Relaxed structures: amorphous Zr57Hf43 oxynitride with 39% N

A learned potential made each cell by melting and quenching, and DFT then relaxed it at 0 K.

A cell of the glass, with its volume free (Hf16N24O38Zr21), relaxed in r2SCAN+rVV10:
99
Lattice="10.8868 0 0 0 10.8868 0 0 0 10.8868" pbc="T T T"
Zr 5.376 2.735 0.016
Hf 7.461 5.48 0.003
O 0.989 3.671 0.063
O 8.285 1.605 0.246
O 8.963 9.642 0.342
N 5.446 9.642 0.581
N 0.492 0.965 0.734
Hf 2.246 2.221 0.883
O 0.59 9.077 1.052
N 8.693 6.538 1.237
O 3.173 0.285 1.32
N 6.518 4.298 1.344
Zr 10.348 5.311 1.538
N 6.006 1.411 1.607
N 3.943 3.302 1.73
Zr 1.971 7.608 1.668
O 9.719 3.306 1.826
Hf 4.654 5.32 1.833
N 2.367 5.549 1.82
O 4.384 7.452 1.786
Hf 9.322 8.456 1.914
Zr 7.658 2.531 2.163
Zr 4.432 9.578 2.521
Hf 1.201 10.636 2.518
O 0.09 7.072 2.581
N 1.759 2.356 2.919
N 2.514 9.081 2.963
Hf 4.703 2.015 3.2
O 7.98 9.276 3.235
O 10.533 9.451 3.245
Zr 2.423 4.26 3.483
N 8.813 1.461 3.591
Zr 10.684 2.551 3.636
N 0.342 4.599 3.723
O 4.71 5.637 3.924
N 6.44 2.923 4.046
O 4.184 0.238 4.05
O 5.17 8.553 4.08
O 0.445 0.617 4.216
O 9.075 6.304 4.458
Hf 0.155 6.398 4.541
Hf 9.474 10.521 4.544
O 3.868 3.24 4.674
Zr 6.883 9.081 5.049
O 2.31 6.096 5.083
Zr 5.539 4.36 5.252
Zr 7.916 2.163 5.368
N 7.479 0.148 5.643
Zr 4.056 7.539 5.626
O 9.981 2.675 5.704
O 8.912 8.781 5.77
Zr 3.563 10.672 6.012
N 6.454 7.128 6.163
O 7.474 4.318 6.339
Zr 8.384 6.377 6.31
O 10.224 0.016 6.428
N 2.635 8.891 6.402
O 10.868 6.24 6.57
N 5.35 9.6 6.607
O 1.573 3.371 6.94
O 4.605 1.274 7.024
Zr 1.969 5.373 7.027
O 4.716 3.892 7.079
O 2.088 0.929 7.168
Zr 0.139 1.721 7.186
O 7.726 1.951 7.495
N 3.91 6.725 7.511
Hf 6.38 0.422 7.582
Hf 9.314 9.636 7.737
Hf 3.263 2.504 7.898
O 8.513 7.742 7.975
Hf 6.368 8.234 8.035
O 8.986 5.447 8.102
Hf 8.26 3.669 8.358
Hf 2.378 8.37 8.411
O 10.164 2.942 8.62
Zr 4.955 5.296 8.638
O 2.993 4.416 8.736
N 1.481 6.432 8.654
N 0.071 8.732 8.678
N 7.447 9.94 8.743
Zr 10.396 6.772 8.897
O 10.148 0.514 8.99
O 4.416 9.024 9.073
O 6.509 3.954 9.397
N 6.318 6.825 9.561
O 2.196 10.161 9.567
N 5.802 0.966 9.659
N 3.429 2.034 9.971
Zr 0.269 10.171 10.267
Hf 4.034 10.821 10.279
O 8.967 4.252 10.421
Zr 2.188 5.38 10.411
O 2.699 7.634 10.59
Zr 10.119 2.357 10.65
N 4.355 5.466 10.652
Zr 4.793 7.745 10.683
O 0.278 6.311 10.845
Hf 7.161 10.735 10.779

A cell of the glass, with its volume free (Hf16N24O38Zr21), relaxed in r2SCAN+rVV10:
99
Lattice="10.8625 0 0 0 10.8625 0 0 0 10.8625" pbc="T T T"
N 2.785 2.482 0.071
Hf 9.26 7.836 0.095
N 4.854 4.592 0.269
O 3.314 7.462 0.275
O 0.144 0.719 0.415
N 5.832 1.588 0.352
N 8.157 4.035 0.433
N 10.74 6.423 0.428
Zr 7.015 10.592 0.506
Hf 1.325 8.099 0.552
N 8.581 1.208 0.821
N 0.021 3.643 0.854
O 2.515 9.814 0.998
N 7.801 6.757 1.161
N 5.338 9.413 1.252
Zr 4.398 2.729 1.391
Zr 3.471 5.814 1.43
Zr 7.442 2.647 1.716
Zr 9.616 5.151 1.652
N 10.653 8.861 1.763
Hf 1.354 2.711 2.102
O 7.877 9.736 2.241
Zr 9.775 10.714 2.17
O 3.041 1.28 2.351
O 2.89 4.056 2.379
Zr 6.554 8.009 2.393
O 2.057 7.094 2.516
Hf 3.714 10.266 2.588
O 4.818 6.736 2.719
O 5.794 2.772 2.94
O 0.23 1.202 3.226
O 8.261 1.706 3.444
O 8.534 4.35 3.394
O 10.333 6.245 3.393
O 0.544 3.702 3.686
Zr 0.455 7.996 3.711
N 2.228 9.46 3.817
O 5.053 9.133 3.885
O 7.646 7.635 4.147
Zr 3.532 7.594 4.22
O 10.08 9.75 4.242
Zr 9.656 2.746 4.522
O 4.737 0.877 4.743
Hf 6.526 1.997 4.718
Hf 8.751 5.981 4.72
Zr 0.996 10.776 4.983
Zr 1.084 4.881 5.244
N 1.844 6.799 5.221
N 7.272 0.077 5.482
Zr 8.388 9.173 5.482
N 5.331 3.404 5.738
O 4.477 6.462 5.721
O 9.799 7.516 5.716
Hf 5.365 9.971 5.749
O 10.418 1.368 5.916
N 10.04 4.602 5.931
N 8.093 2.737 5.997
O 2.17 3.487 6.191
O 7.46 5.584 6.22
O 3.681 8.809 6.156
N 2.158 0.886 6.268
Hf 3.82 2.137 6.261
O 1.05 9.318 6.621
O 6.665 8.604 6.654
Zr 5.517 5.082 6.777
Hf 8.472 0.987 7.091
Hf 2.944 7.023 7.128
O 4.578 0.278 7.249
Hf 8.51 4.226 7.372
Hf 0.805 2.066 7.543
N 9.16 9.765 7.457
Zr 10.524 8.001 7.701
Hf 2.669 10.2 7.683
O 3.859 5.445 8.043
O 1.067 6.41 7.95
O 7.025 1.515 8.319
O 4.131 2.588 8.263
O 6.754 4.61 8.509
N 9.802 1.687 8.561
O 3.145 8.377 8.59
Zr 7.409 8.534 8.611
N 1.313 0.512 8.763
O 1.335 3.631 8.769
N 9.002 7.141 8.904
O 9.619 4.288 9.07
Hf 5.323 1.145 9.157
O 6.117 10.084 9.437
Zr 3.269 4.025 9.528
Zr 10.173 10.579 9.468
Hf 0.392 5.346 9.581
N 6.007 7.349 9.636
O 3.712 10.673 9.586
N 0.361 8.78 9.686
Zr 4.556 8.711 10.193
N 8.487 9.619 10.266
Zr 6.67 5.503 10.395
Hf 9.606 2.664 10.476
Zr 2.138 0.598 10.646
O 2.178 5.33 10.593

A cell of the glass, with its volume free (Hf16N24O38Zr21), relaxed in r2SCAN+rVV10:
99
Lattice="10.83 0 0 0 10.83 0 0 0 10.83" pbc="T T T"
Hf 1.63 8.449 0.02
Hf 10.555 2.057 0.143
Zr 0.77 5.247 0.12
Hf 5.04 9.177 0.419
O 6.046 0.174 0.462
Zr 8.402 4.772 0.451
O 7.089 8.364 0.487
Zr 8.96 9.537 0.811
N 3.028 9.583 0.811
N 9.772 6.001 1.053
O 4.646 7.259 1.128
O 3.847 1.636 1.21
O 8.988 2.983 1.268
O 0.936 3.59 1.324
N 1.583 6.759 1.405
O 1.283 1.076 1.54
O 6.884 5.68 1.537
N 0.1 9.077 1.47
O 9.6 0.557 1.606
O 6.161 2.76 1.721
N 3.901 4.667 1.796
Hf 2.672 3.047 2.092
Hf 5.753 0.773 2.415
Hf 10.524 7.191 2.52
O 8.715 8.293 2.498
N 5.509 9.444 2.519
Zr 3.266 6.96 2.632
Hf 6.783 7.578 2.603
Hf 5.778 4.532 2.87
Zr 0.527 10.525 2.857
Zr 8.86 2.043 3.071
O 5.088 6.48 3.582
N 7.341 0.879 3.735
O 7.505 3.475 3.908
O 2.246 2.954 4.02
O 3.238 8.58 4.026
N 4.632 0.962 4.126
O 9.922 0.532 4.187
O 2.525 5.773 4.248
N 10.469 5.847 4.211
N 7.562 6.264 4.155
O 0.587 8.443 4.277
O 10.229 3.158 4.384
O 6.985 9.007 4.512
Zr 4.986 9.628 4.513
O 5.003 4.028 4.667
O 1.556 0.113 4.786
Zr 8.676 4.84 4.933
Hf 1.106 4.551 4.978
Zr 6.09 2.296 5.336
Hf 8.272 10.477 5.268
Zr 3.039 1.487 5.404
Zr 4.199 5.987 5.567
Hf 2.153 9.051 5.733
Zr 10.474 7.307 5.82
O 5.18 8.008 5.838
Hf 10.713 1.789 5.927
O 8.982 8.629 5.885
Zr 7.2 7.489 5.951
O 3.694 10.301 6.337
N 6.871 0.607 6.489
O 8.806 6.094 6.645
N 1.62 2.464 6.705
N 0.579 5.55 6.723
O 5.911 5.877 6.663
N 4.453 2.11 6.806
N 3.022 7.427 6.763
N 9.573 0.349 6.88
O 7.054 3.348 6.895
O 3.275 4.776 7.015
N 9.61 3.132 7.076
O 0.602 8.787 7.076
Hf 8.268 1.703 7.829
N 6.88 8.405 7.837
Zr 5.182 0.477 7.864
Hf 4.793 7.964 8.016
Zr 9.891 4.864 8.12
Hf 2.051 6.161 8.09
Zr 2.948 3.007 8.314
Zr 6.325 4.779 8.295
Zr 10.366 10.026 8.483
O 6.652 1.519 9.067
N 8.079 5.392 9.243
O 4.722 9.609 9.16
O 0.303 6.375 9.256
N 5.549 6.609 9.343
N 3.924 1.367 9.353
Zr 7.605 7.526 9.442
O 9.538 1.018 9.519
N 2.45 4.72 9.633
O 2.947 7.427 9.575
O 1.219 10.113 9.64
N 5.119 3.954 9.693
N 9.291 8.883 9.735
O 1.402 2.043 9.824
O 10.149 3.884 10.018
Zr 5.43 2.162 10.574
Zr 4.146 5.606 10.585
Hf 2.56 0.578 10.66

A cell of the glass, with its volume free (Hf15N24O36Zr21), relaxed in r2SCAN+rVV10:
96
Lattice="10.6541 0 0 0 10.6541 0 0 0 10.6541" pbc="T T T"
Hf 8.905 1.82 0.04
O 0.306 5.598 0.127
N 0.083 8.199 0.146
O 3.839 0.518 0.392
O 5.683 8.392 0.444
Hf 7.483 9.549 0.723
Zr 1.631 1.924 0.922
Hf 3.652 4.531 0.935
Hf 5.427 1.776 1.042
N 9.187 10.602 0.981
O 7.443 2.607 1.12
N 10.389 2.722 1.419
N 8.256 5.328 1.387
Hf 0.346 9.795 1.478
Zr 6.363 6.651 1.577
O 8.155 7.923 1.808
Zr 4.164 9.196 1.802
Hf 10.071 4.761 1.941
O 3.411 2.634 1.995
N 5.471 4.829 2.066
O 6.179 10.092 2.317
O 2.02 8.667 2.541
O 4.619 7.421 2.602
N 1.081 0.737 2.753
Hf 7.219 3.815 2.77
O 2.811 5.325 2.761
O 6.069 2.029 2.996
N 10.484 6.339 3.256
O 3.84 10.46 3.316
Hf 10.216 2.067 3.438
Zr 1.734 6.84 3.593
N 9.15 3.891 3.681
O 6.852 6.567 3.679
Zr 4.885 5.59 3.938
Hf 8.61 7.41 3.905
Zr 3.029 2.665 4.048
O 8.693 0.863 4.061
Zr 6.424 0.33 4.185
Zr 1.989 10.145 4.189
N 1 3.254 4.559
O 6.388 4.272 4.586
O 7.86 9.1 4.645
N 0.219 9.049 4.854
O 4.96 1.662 5.155
N 3.839 4.159 5.187
Hf 10.338 4.922 5.155
N 2.393 1.173 5.34
O 4.048 6.88 5.267
O 5.357 9.802 5.487
N 1.377 6.286 5.575
O 8.984 6.493 5.722
Hf 9.192 10.243 5.671
O 2.745 9.219 6.053
Zr 5.623 3.336 6.196
Zr 3.931 0.47 6.55
Hf 4.739 8.251 6.548
N 7.551 0.72 6.597
O 10.267 1.117 6.558
Zr 1.223 2.313 6.618
Zr 0.998 8.101 6.606
Zr 3.105 5.41 6.739
O 10.172 3.84 6.887
O 7.373 3.824 7.094
O 9.668 8.846 7.288
Zr 8.751 2.346 7.527
N 6.177 7.291 7.648
N 1.997 3.98 7.689
Zr 8.195 7.179 7.674
O 5.169 1.788 7.763
N 4.805 4.493 7.822
O 3.364 7.211 7.897
N 2.571 1.244 8.044
O 0.733 6.481 8.265
N 4.685 9.737 8.251
Zr 6.521 0.387 8.396
O 1.39 9.02 8.56
Zr 3.537 3.009 8.844
O 8.826 0.56 8.93
N 8.644 5.647 8.927
Hf 0.409 4.48 8.973
Zr 6.563 4.388 9.051
O 7.466 2.512 9.179
O 10.075 2.765 9.213
Zr 10.051 9.639 9.281
Zr 4.874 7.45 9.409
Hf 2.847 10.344 9.42
N 8.231 8.484 9.602
Hf 1.669 7.28 9.864
O 6.131 6.053 10.239
N 5.005 3.326 10.395
N 2.117 3.555 10.357
O 3.364 6.136 10.394
N 1.038 0.206 10.533
O 6.531 0.475 10.478
O 3.172 8.605 10.533
Zr 9.086 6.786 10.626

A cell of the glass, with its volume free (Hf16N24O38Zr21), relaxed in r2SCAN+rVV10:
99
Lattice="10.7876 0 0 0 10.7876 0 0 0 10.7876" pbc="T T T"
O 9.473 4.441 0.112
O 7.918 10.341 0.112
Zr 4.485 2.157 0.264
Hf 2.76 4.889 0.263
Zr 3.781 9.899 0.495
Zr 5.994 6.849 0.576
O 10.018 6.934 0.635
O 1.032 3.934 0.673
Hf 9.013 8.759 0.887
O 5.325 0.404 1.083
O 2.73 0.82 1.415
O 8.54 1.704 1.397
O 1.657 6.34 1.392
O 4.798 8.387 1.431
Zr 0.776 10.693 1.419
O 6.091 3.089 1.456
O 4.193 5.871 1.465
N 2.124 9.006 1.542
N 3.456 3.412 1.642
Zr 10.616 5.199 1.774
Hf 7.133 0.301 1.869
O 6.671 5.677 2.14
O 7.638 9.171 2.473
O 10.158 9.547 2.54
Zr 3.157 7.557 2.643
O 9.056 4.016 2.73
Hf 5.04 4.363 2.678
O 0.428 1.49 2.786
Zr 2.536 2.199 3.068
N 9.756 6.608 3.346
Zr 9.406 2.153 3.369
O 0.807 4.276 3.433
O 4.307 1.31 3.623
Zr 7.905 5.459 3.665
O 7.785 0.883 3.754
Hf 8.995 8.507 3.928
O 4.596 6.362 4.205
N 3.549 8.953 4.216
O 3.786 3.712 4.294
O 6.463 4.007 4.268
O 1.966 6.712 4.276
N 7.394 7.294 4.701
Zr 0.143 5.599 4.821
O 2.006 0.846 4.876
Hf 3.961 0.152 5.143
O 6.056 10.131 5.137
Zr 5.42 8.138 5.205
O 9.043 4.958 5.544
Zr 3.272 5.277 5.453
N 9.471 9.71 5.522
N 9.523 1.908 5.563
Hf 2.189 8.348 5.712
Hf 7.848 0.243 5.763
Hf 5.612 3.181 5.961
Hf 0.34 0.611 6.109
O 1.435 4.676 6.179
O 0.298 7.212 6.198
Hf 7.598 6.29 6.524
N 4.409 1.548 6.716
O 7.052 1.868 6.729
O 3.988 9.168 6.661
N 4.222 4.306 7.028
O 2.808 6.857 6.966
N 1.355 9.692 6.966
Zr 8.716 3.242 7.15
N 5.804 7.186 7.084
N 6.944 4.408 7.16
Zr 10.157 8.698 7.431
O 1.39 1.747 7.518
O 7.202 10.208 7.703
N 8.45 7.415 7.896
Hf 3.113 2.714 8.038
Zr 1.123 5.843 7.983
N 10.144 10.721 8.026
O 10.051 4.706 8.213
Zr 5.562 0.7 8.329
Zr 3.732 8.071 8.485
Hf 5.511 5.121 8.615
Zr 6.765 8.406 8.691
Hf 1.487 0.081 8.882
N 0.04 7.273 8.929
O 1.732 4.063 8.991
N 8.936 2.456 9.103
O 5.12 9.637 9.313
N 3.472 1.17 9.393
N 5.098 6.966 9.54
O 2.455 6.484 9.587
Hf 9.36 0.53 9.747
N 6.168 2.084 9.652
Zr 8.977 6.214 9.684
N 2.511 9.238 9.683
Hf 0.018 3.256 9.802
O 4.163 3.981 9.783
N 7.028 5.107 10.032
N 0.432 1.287 10.364
N 7.659 7.724 10.484
Zr 7.548 3.244 10.715
Zr 1.154 7.852 10.681
N 10.578 9.58 10.658

A cell of the glass, with its volume free (Hf16N24O38Zr21), relaxed in r2SCAN+rVV10:
99
Lattice="10.7848 0 0 0 10.7848 0 0 0 10.7848" pbc="T T T"
N 2.701 0.132 0.075
N 3.712 5.539 0.093
N 7.011 6.521 0.394
O 0.162 10.295 0.431
N 5.81 3.487 0.632
O 5.212 0.095 0.736
Zr 1.307 1.523 0.656
N 0.141 4.951 0.809
N 9.611 7.632 1.078
Zr 9.233 0.253 1.281
O 8.371 4.193 1.365
Zr 2.104 5.153 1.512
Zr 5.327 5.647 1.45
O 7.554 9.554 1.468
O 7.786 1.62 1.6
Hf 0.613 8.483 1.92
O 2.752 2.197 2.029
Hf 8.502 6.217 2.074
Zr 3.642 0.37 2.163
Zr 10.166 3.595 2.226
O 10.721 1.534 2.364
O 4.919 7.445 2.426
N 1.897 6.846 2.617
O 1.818 10.134 2.639
Zr 6.841 3.013 2.759
O 3.835 4.814 2.861
Zr 6.301 8.953 2.92
O 9.925 9.927 2.888
N 6.578 5.005 3.07
N 1.21 4.066 3.199
O 5.394 1.75 3.316
N 7.608 7.466 3.475
O 4.553 9.873 3.489
N 9.518 5.071 3.691
O 10.627 7.752 3.87
Zr 3.607 6.867 3.966
Zr 0.59 0.243 4.137
Zr 2.91 3.303 4.06
O 8.384 2.503 4.187
Hf 0.613 5.923 4.183
O 3.18 1.195 4.327
Hf 8.951 8.705 4.478
N 6.99 10.015 4.733
Hf 7.044 5.875 4.783
Hf 5.028 0.461 4.966
O 2.637 5.351 5.113
O 2.603 8.102 5.072
O 0.265 1.971 5.205
O 5.337 6.886 5.295
N 9.837 10.299 5.482
Zr 8.238 0.864 5.559
Zr 9.648 3.694 5.626
O 1.679 10.479 5.82
O 5.615 4.324 5.919
O 0.177 5.254 6.056
O 6.241 1.578 6.157
O 2.582 2.984 6.166
N 8.086 4.862 6.338
N 8.507 7.862 6.312
O 4.731 9.844 6.535
Zr 2.761 8.984 6.822
Zr 1.447 1.399 6.993
N 8.768 2.312 6.988
Zr 1.917 4.801 7.088
Zr 6.622 9.148 7.06
Zr 5.011 5.768 7.177
Hf 6.876 3.256 7.263
O 3.208 6.814 7.401
Hf 9.893 9.277 7.374
O 8.098 10.503 7.517
O 0.6 3.183 7.802
Hf 8.18 6.321 7.822
O 6.34 7.285 7.782
O 0.96 8.518 7.791
O 2.729 0.223 8.112
O 3.706 4.442 8.174
N 0.041 0.187 8.321
N 6.381 4.889 8.563
Hf 9.185 1.283 8.843
N 1.197 5.67 8.946
N 9.048 8.05 9.027
O 3.331 8.818 9.013
O 6.113 9.464 9.198
N 4.986 1.772 9.268
O 7.594 2.622 9.34
N 9.229 5.174 9.29
Zr 2.758 6.833 9.513
Hf 4.307 10.632 9.529
Zr 1.386 9.779 9.595
Hf 0.168 3.942 9.689
Hf 4.125 3.546 9.909
Hf 10.416 6.829 10.136
O 8.182 0.124 10.22
O 2.144 3.134 10.344
Hf 7.503 4.523 10.251
Zr 7.575 8.511 10.444
N 10.222 2.157 10.538
Hf 6.478 1.54 10.72
N 1.372 7.895 10.713
